Relaxed structures: Fm-3m Pd(111) on R-3m As(0001)

13 cells of Pd(111) on 7 of As(0001), with [4-1-3] along [41-50]; the film is strained by +0.3% and +0.3% in the plane and −0.1% along its normal. The learned potential PET-MAD placed the film on the substrate, for up to three pairs of terminations. DFT then relaxed up to 6 Å on each side of the interface, with the rest of the substrate held and the rest of the film rigid, and the same atoms of each slab alone.

The interface (As56Pd78), relaxed in r2SCAN+rVV10:
134
Lattice="-1.8827 9.7827 0 -7.5307 -6.5218 0 0 0 38.4" pbc="T T F"
As -7.526 -6.519 6.661
As -5.643 -3.258 6.661
As -7.526 0.003 6.661
As -3.76 0.003 6.661
As -5.643 3.264 6.661
As -1.878 3.264 6.661
As -3.76 6.525 6.661
As -7.527 -2.171 7.955
As -3.761 -2.171 7.955
As -5.644 1.09 7.955
As -1.879 1.09 7.955
As -7.527 4.351 7.955
As -3.761 4.351 7.955
As -1.879 7.612 7.955
As -7.53 -4.348 10.253
As -5.647 -1.087 10.253
As -1.882 -1.087 10.253
As -7.53 2.174 10.253
As -3.765 2.174 10.253
As -5.647 5.435 10.253
As -1.882 5.435 10.253
As -5.648 -3.261 11.533
As -7.531 0 11.533
As -3.765 0 11.533
As 0 0 11.533
As -5.648 3.261 11.533
As -1.883 3.261 11.533
As -3.765 6.522 11.533
As -7.531 -2.174 13.824
As -3.765 -2.174 13.824
As -5.648 1.087 13.824
As -1.883 1.087 13.824
As -7.531 4.348 13.824
As -3.765 4.348 13.824
As -1.883 7.609 13.824
As -7.546 -4.345 15.109
As -5.648 -1.089 15.131
As -1.89 -1.089 15.13
As -7.534 2.176 15.116
As -3.765 2.18 15.108
As -5.655 5.438 15.131
As -1.886 5.428 15.11
As -1.889 3.259 17.125
As -5.688 -3.299 17.25
As -3.771 0.044 17.232
As -3.716 6.499 17.246
As -7.551 -0.038 17.312
As -0.028 0.031 17.28
As -5.609 3.263 17.275
As -3.765 -2.178 18.393
As -7.635 -2.255 18.648
As -5.704 1.097 18.608
As -1.893 1.196 18.639
As -7.506 4.262 18.618
As -3.662 4.294 18.644
As -1.843 7.672 18.637
Pd -7.719 0.561 20.521
Pd -0.596 2.342 20.499
Pd -3.365 2.552 20.486
Pd -6.121 2.812 20.493
Pd -8.868 3.079 20.496
Pd -1.793 4.843 20.497
Pd -5.386 -4.422 20.703
Pd -3.805 -2.192 20.724
Pd -6.523 -1.918 20.722
Pd -2.205 0.034 20.696
Pd -4.944 0.288 20.703
Pd -4.563 5.09 20.703
Pd -2.973 7.334 20.698
Pd -1.936 3.241 22.846
Pd -6.729 -3.536 22.918
Pd -2.361 -1.517 22.944
Pd -7.909 -1.008 22.885
Pd -0.739 0.754 22.876
Pd -3.514 0.997 22.908
Pd -6.302 1.227 22.881
Pd -9.022 1.508 22.881
Pd -4.689 3.45 22.873
Pd -7.423 3.722 22.879
Pd -3.088 5.734 22.915
Pd -5.843 5.993 22.946
Pd -5.127 -1.274 22.952
Pd -6.862 -5.095 25.136
Pd -8.038 -2.581 25.133
Pd -6.448 -0.326 25.142
Pd -2.083 1.685 25.128
Pd -4.847 1.922 25.131
Pd -7.594 2.181 25.133
Pd -3.25 4.176 25.131
Pd -5.994 4.425 25.14
Pd -1.66 6.453 25.136
Pd -2.807 8.965 25.14
Pd -5.278 -2.841 25.156
Pd -3.684 -0.575 25.154
Pd -4.403 6.694 25.155
Pd -5.438 -4.391 27.372
Pd -3.845 -2.134 27.372
Pd -6.597 -1.883 27.372
Pd -2.252 0.124 27.372
Pd -5.004 0.374 27.372
Pd -7.755 0.625 27.372
Pd -0.659 2.381 27.372
Pd -3.411 2.632 27.372
Pd -6.162 2.883 27.372
Pd -8.914 3.134 27.372
Pd -1.818 4.89 27.372
Pd -4.569 5.14 27.372
Pd -2.976 7.398 27.372
Pd -6.739 -3.472 29.594
Pd -2.394 -1.466 29.594
Pd -5.146 -1.215 29.594
Pd -7.897 -0.964 29.594
Pd -0.801 0.792 29.594
Pd -3.553 1.043 29.594
Pd -6.304 1.294 29.594
Pd -9.056 1.544 29.594
Pd -1.96 3.3 29.594
Pd -4.711 3.551 29.594
Pd -7.463 3.802 29.594
Pd -3.118 5.809 29.594
Pd -5.87 6.06 29.594
Pd -6.885 -5.058 31.843
Pd -5.292 -2.8 31.843
Pd -8.043 -2.55 31.843
Pd -0.947 -0.794 31.843
Pd -3.699 -0.543 31.843
Pd -6.45 -0.292 31.843
Pd -2.106 1.715 31.843
Pd -4.857 1.966 31.843
Pd -7.609 2.216 31.843
Pd -3.264 4.223 31.843
Pd -6.016 4.474 31.843
Pd -1.671 6.481 31.843
Pd -4.423 6.731 31.843

The strained slab of Fm-3m Pd(111) alone (Pd78), relaxed in r2SCAN+rVV10:
78
Lattice="-1.8827 9.7827 0 -7.5307 -6.5218 0 0 0 25.6" pbc="T T F"
Pd -5.417 -4.44 7.223
Pd -3.822 -2.185 7.224
Pd -6.574 -1.929 7.222
Pd -2.224 0.07 7.223
Pd -4.976 0.325 7.223
Pd -7.732 0.576 7.224
Pd -0.638 2.334 7.22
Pd -3.386 2.579 7.224
Pd -6.138 2.834 7.222
Pd -8.89 3.085 7.222
Pd -1.796 4.841 7.225
Pd -4.546 5.088 7.225
Pd -2.955 7.346 7.221
Pd -6.719 -3.527 9.471
Pd -2.379 -1.517 9.473
Pd -5.128 -1.269 9.473
Pd -7.878 -1.015 9.473
Pd -0.782 0.741 9.472
Pd -3.534 0.99 9.472
Pd -6.286 1.241 9.47
Pd -9.039 1.492 9.47
Pd -1.939 3.249 9.473
Pd -4.689 3.499 9.472
Pd -7.444 3.747 9.472
Pd -3.099 5.758 9.473
Pd -5.851 6.005 9.473
Pd -6.865 -5.115 11.69
Pd -5.272 -2.858 11.689
Pd -8.022 -2.606 11.69
Pd -3.681 -0.6 11.69
Pd -6.431 -0.347 11.691
Pd -2.088 1.658 11.688
Pd -4.839 1.91 11.689
Pd -7.592 2.159 11.688
Pd -3.243 4.167 11.69
Pd -5.998 4.417 11.69
Pd -1.65 6.424 11.69
Pd -4.404 6.675 11.69
Pd -2.811 8.932 11.689
Pd -5.417 -4.446 13.909
Pd -3.824 -2.188 13.909
Pd -6.575 -1.938 13.909
Pd -2.231 0.069 13.909
Pd -4.982 0.32 13.909
Pd -7.734 0.571 13.909
Pd -0.638 2.327 13.909
Pd -3.389 2.578 13.909
Pd -6.141 2.828 13.909
Pd -8.892 3.079 13.909
Pd -1.796 4.835 13.909
Pd -4.548 5.086 13.909
Pd -2.955 7.343 13.909
Pd -6.717 -3.527 16.131
Pd -2.372 -1.52 16.131
Pd -5.124 -1.269 16.131
Pd -7.876 -1.018 16.131
Pd -0.779 0.737 16.131
Pd -3.531 0.988 16.131
Pd -6.283 1.239 16.131
Pd -9.034 1.49 16.131
Pd -1.938 3.246 16.131
Pd -4.69 3.497 16.131
Pd -7.441 3.747 16.131
Pd -3.096 5.754 16.131
Pd -5.848 6.005 16.131
Pd -6.863 -5.112 18.38
Pd -5.27 -2.855 18.38
Pd -8.022 -2.604 18.38
Pd -3.677 -0.597 18.38
Pd -6.429 -0.347 18.38
Pd -2.084 1.66 18.38
Pd -4.836 1.911 18.38
Pd -7.587 2.162 18.38
Pd -3.243 4.168 18.38
Pd -5.994 4.419 18.38
Pd -1.65 6.426 18.38
Pd -4.401 6.677 18.38
Pd -2.808 8.934 18.38
